Relaxed structures from a DFT study of the aqueous cleavage of the Ge-O bond of Ge(OH)3-OGe(OH)3 (a cluster model of GeO2) by HCl; 3 further explicit waters, its parts already together

They can include metastable forms and fragments. Learned potentials proposed many of the starting structures.

The reactants' complex (1 Cl, 2 Ge, 13 H and 10 O atoms, singlet), relaxed in B3LYP-D4 in a continuum of water:
26
pbc="F F F"
O 3.353 1.587 -0.512
Ge 1.708 1.015 -0.811
O 1.128 1.639 -2.359
O 0.786 1.636 0.573
O 1.729 -0.761 -0.853
Ge 0.656 -2.048 -0.301
O 1.178 -3.449 -1.243
O -1.059 -1.626 -0.6
O 0.818 -2.406 1.418
Cl -1.69 0.407 -2.852
O 0.095 -0.025 2.604
O -2.113 -0.211 1.293
O -1.864 1.916 -0.143
H 4.002 1.22 -1.135
H 0.242 1.261 -2.593
H -0.146 1.855 0.325
H 0.67 -4.25 -1.031
H -1.204 -1.05 -1.4
H -1.776 -0.854 0.574
H 0.595 -1.614 1.966
H 0.204 0.297 3.511
H 0.504 0.643 1.997
H -2.143 0.685 0.805
H -1.329 -0.134 1.944
H -1.915 1.561 -1.067
H -2.429 2.704 -0.111

The products' complex (1 Cl, 2 Ge, 13 H and 10 O atoms, singlet), relaxed in B3LYP-D4 in a continuum of water:
26
pbc="F F F"
O -0.098 -1.285 2.327
Ge -1.268 -1.64 1.016
O -0.517 -2.469 -0.349
O -2.625 -2.628 1.59
O -1.913 -0.04 0.645
Ge 1.102 2.048 1.118
O 1.504 2.707 -0.468
O 1.749 0.398 1.258
O -0.606 2.126 1.556
Cl 2.12 3.358 2.507
O -2.037 0.509 -1.936
O 0.621 0.996 -2.389
O 1.718 -1.081 -1.048
H 0.281 -2.086 2.727
H 0.323 -2.022 -0.636
H -2.38 -3.558 1.731
H 1.177 2.124 -1.206
H 1.135 -0.198 1.764
H -1.1 1.319 1.243
H 0.932 1.142 -3.296
H -2.534 1.325 -2.099
H -1.1 0.723 -2.171
H 1.083 0.182 -2.065
H -1.999 0.142 -0.341
H 1.88 -0.56 -0.224
H 2.55 -1.533 -1.256

An intermediate (1 Cl, 2 Ge, 13 H and 10 O atoms, singlet), relaxed in B3LYP-D4 in a continuum of water:
26
pbc="F F F"
O -1.501 1.155 -2.284
Ge 0.053 0.514 -1.679
O 1.394 1.365 -2.463
O 0.016 -1.19 -2.151
O 0.124 0.711 0.081
Ge 1.632 0.717 1.191
O 1.758 -1.086 1.134
O 0.663 1.501 2.481
O 2.574 1.689 -0.006
Cl 3.585 0.75 2.664
O -1.872 -0.632 0.982
O -3.523 -0.123 -0.89
O -0.316 -2.562 0.261
H -1.552 2.125 -2.251
H 2.039 1.599 -1.754
H -0.125 -1.781 -1.374
H 2.481 -1.407 1.697
H 1.206 1.621 3.276
H -4.239 0.48 -0.635
H 3.497 1.796 0.276
H -1.446 -1.527 0.772
H -2.608 -0.46 0.273
H -2.919 0.405 -1.466
H -1.113 0.011 0.73
H 0.503 -2.164 0.656
H -0.313 -3.507 0.478

An intermediate (1 Cl, 2 Ge, 13 H and 10 O atoms, singlet), relaxed in B3LYP-D4 in a continuum of water:
26
pbc="F F F"
O 0.406 2.41 -2.469
Ge -0.053 0.87 -1.75
O 1.226 -0.255 -2.184
O -1.669 0.411 -2.293
O -0.18 0.992 0.063
Ge 1.25 1.075 1.43
O 1.062 -0.71 1.612
O 0.132 2.123 2.357
O 2.262 1.747 0.118
Cl 2.955 1.184 3.025
O -2.37 0.035 0.947
O -2.101 -1.925 -0.907
O 0.575 -2.319 -0.524
H -0.286 3.088 -2.384
H 1.106 -1.101 -1.68
H -1.939 -0.456 -1.896
H 1.667 -1.058 2.286
H 0.512 2.348 3.221
H -1.169 -2.234 -0.783
H 3.177 1.884 0.412
H -2.419 -0.781 0.391
H -2.26 -0.274 1.86
H -2.628 -2.704 -1.141
H -1.075 0.634 0.441
H 1.037 -3.168 -0.456
H 0.784 -1.818 0.305
